Relaxed structures: AgMg(110) on ZrN(001) (rock salt structure)

The metal film is strained to fit the substrate, and the learned potential PET-MAD placed it. DFT then relaxed the substrate's upper half and the film's two nearest planes, with the rest of the film rigid.

The strained film alone (28 Ag and 28 Mg atoms), relaxed in r2SCAN+rVV10:
56
Lattice="3.2365 3.2365 0 -16.1826 16.1826 0 0 0 27.8171" pbc="T T F"
Mg 0.711 2.54 15.154
Mg -1.597 4.849 15.174
Mg -3.906 7.157 15.154
Mg -6.222 9.474 15.152
Mg -8.541 11.792 15.168
Mg -10.842 14.095 15.157
Mg -13.156 16.408 15.151
Ag -2.064 2.079 15.426
Ag -4.368 4.382 15.424
Ag -6.683 6.698 15.411
Ag -9 9.015 15.425
Ag -11.327 11.343 15.423
Ag -13.609 13.625 15.427
Ag -15.931 15.946 15.412
Ag -0.441 3.693 17.576
Ag -2.754 6.006 17.576
Ag -5.066 8.318 17.572
Ag -7.376 10.628 17.573
Ag -9.69 12.942 17.601
Ag -12.002 15.254 17.571
Ag -14.312 17.564 17.572
Mg -0.904 0.919 17.654
Mg -3.216 3.231 17.677
Mg -5.528 5.543 17.654
Mg -7.838 7.854 17.653
Mg -10.148 10.164 17.658
Mg -12.466 12.482 17.666
Mg -14.776 14.791 17.653
Ag -2.06 2.076 19.968
Mg 0.714 2.538 19.968
Ag -4.372 4.387 19.968
Mg -1.598 4.85 19.968
Ag -6.684 6.699 19.968
Mg -3.909 7.161 19.968
Ag -8.995 9.011 19.968
Mg -6.221 9.473 19.968
Ag -11.307 11.323 19.968
Mg -8.533 11.785 19.968
Ag -13.619 13.635 19.968
Mg -10.845 14.097 19.968
Ag -15.931 15.946 19.968
Mg -13.157 16.409 19.968
Mg -0.904 0.92 22.293
Mg -3.216 3.231 22.293
Ag -0.442 3.694 22.293
Mg -5.528 5.543 22.293
Ag -2.753 6.006 22.293
Mg -7.839 7.855 22.293
Ag -5.065 8.317 22.293
Mg -10.151 10.167 22.293
Ag -7.377 10.629 22.293
Mg -12.463 12.479 22.293
Ag -9.689 12.941 22.293
Mg -14.775 14.79 22.293
Ag -12.001 15.253 22.293
Ag -14.313 17.565 22.293

The substrate's slab alone (40 N and 40 Zr atoms), relaxed in r2SCAN+rVV10:
80
Lattice="3.2365 3.2365 0 -16.1826 16.1826 0 0 0 27.8171" pbc="T T F"
N 0 0 5.5
N -3.236 3.236 5.5
N 0 3.236 5.5
N -6.473 6.473 5.5
N -3.236 6.473 5.5
N -9.709 9.709 5.5
N -6.473 9.709 5.5
N -12.946 12.946 5.5
N -9.709 12.946 5.5
N -12.946 16.182 5.5
Zr -1.618 1.618 5.649
Zr 1.618 1.618 5.649
Zr -4.855 4.855 5.649
Zr -1.618 4.854 5.649
Zr -8.092 8.091 5.649
Zr -4.855 8.091 5.649
Zr -11.328 11.328 5.649
Zr -8.091 11.328 5.649
Zr -14.565 14.564 5.649
Zr -11.328 14.564 5.649
Zr 0 0 7.828
N -1.618 1.618 7.828
N 1.618 1.618 7.828
Zr -3.236 3.236 7.828
Zr 0 3.236 7.828
N -4.855 4.855 7.828
N -1.618 4.855 7.828
Zr -6.473 6.473 7.828
Zr -3.236 6.473 7.828
N -8.091 8.091 7.828
N -4.855 8.091 7.828
Zr -9.71 9.71 7.828
Zr -6.473 9.71 7.828
N -11.328 11.328 7.828
N -8.091 11.328 7.828
Zr -12.946 12.946 7.828
Zr -9.71 12.946 7.828
N -14.564 14.564 7.828
N -11.328 14.564 7.828
Zr -12.946 16.183 7.828
N 0 0 10.145
Zr -1.618 1.618 10.116
Zr 1.618 1.618 10.116
N -3.237 3.236 10.145
N 0 3.236 10.145
Zr -4.855 4.855 10.116
Zr -1.618 4.855 10.116
N -6.473 6.473 10.145
N -3.237 6.473 10.145
Zr -8.091 8.091 10.116
Zr -4.855 8.091 10.116
N -9.71 9.71 10.145
N -6.473 9.71 10.145
Zr -11.328 11.328 10.116
Zr -8.091 11.328 10.116
N -12.946 12.946 10.145
N -9.71 12.946 10.145
Zr -14.565 14.564 10.116
Zr -11.328 14.564 10.116
N -12.946 16.182 10.145
Zr 0 0 12.318
Zr -3.237 3.236 12.318
Zr 0 3.236 12.318
Zr -6.473 6.473 12.318
Zr -3.236 6.473 12.318
Zr -9.71 9.709 12.318
Zr -6.473 9.709 12.318
Zr -12.946 12.946 12.318
Zr -9.71 12.946 12.318
Zr -12.946 16.182 12.318
N -1.618 1.618 12.459
N 1.618 1.618 12.459
N -4.855 4.854 12.459
N -1.618 4.854 12.459
N -8.092 8.091 12.459
N -4.855 8.091 12.459
N -11.328 11.328 12.459
N -8.091 11.328 12.459
N -14.565 14.564 12.459
N -11.328 14.564 12.459

The strained film alone (28 Ag and 28 Mg atoms), relaxed in r2SCAN+rVV10:
56
Lattice="3.2365 3.2365 0 -16.1826 16.1826 0 0 0 27.8171" pbc="T T F"
Mg 0.117 1.917 14.407
Mg -2.195 4.229 14.407
Mg -4.507 6.541 14.407
Mg -6.819 8.852 14.407
Mg -9.13 11.164 14.407
Mg -11.442 13.476 14.407
Mg -13.754 15.788 14.407
Ag 0.58 4.691 14.693
Ag -1.731 7.003 14.693
Ag -4.043 9.315 14.693
Ag -6.355 11.626 14.693
Ag -8.667 13.938 14.693
Ag -10.979 16.25 14.693
Ag -13.29 18.562 14.693
Ag -1.042 3.072 16.808
Ag -3.354 5.384 16.808
Ag -5.666 7.695 16.808
Ag -7.978 10.007 16.808
Ag -10.289 12.319 16.808
Ag -12.601 14.631 16.808
Ag -14.913 16.943 16.808
Mg 1.733 3.532 16.94
Mg -0.579 5.844 16.94
Mg -2.891 8.156 16.94
Mg -5.203 10.467 16.94
Mg -7.514 12.779 16.94
Mg -9.826 15.091 16.94
Mg -12.138 17.403 16.94
Mg 0.114 1.914 19.23
Mg -2.198 4.226 19.23
Ag 0.576 4.688 19.23
Mg -4.51 6.537 19.23
Ag -1.736 7 19.23
Mg -6.821 8.849 19.23
Ag -4.047 9.312 19.23
Mg -9.133 11.161 19.23
Ag -6.359 11.623 19.23
Mg -11.445 13.473 19.23
Ag -8.671 13.935 19.23
Mg -13.757 15.785 19.23
Ag -10.983 16.247 19.23
Ag -13.294 18.559 19.23
Ag -1.042 3.07 21.554
Mg 1.732 3.532 21.554
Ag -3.354 5.382 21.554
Mg -0.58 5.844 21.554
Ag -5.666 7.693 21.554
Mg -2.891 8.156 21.554
Ag -7.977 10.005 21.554
Mg -5.203 10.468 21.554
Ag -10.289 12.317 21.554
Mg -7.515 12.779 21.554
Ag -12.601 14.629 21.554
Mg -9.827 15.091 21.554
Ag -14.913 16.941 21.554
Mg -12.139 17.403 21.554
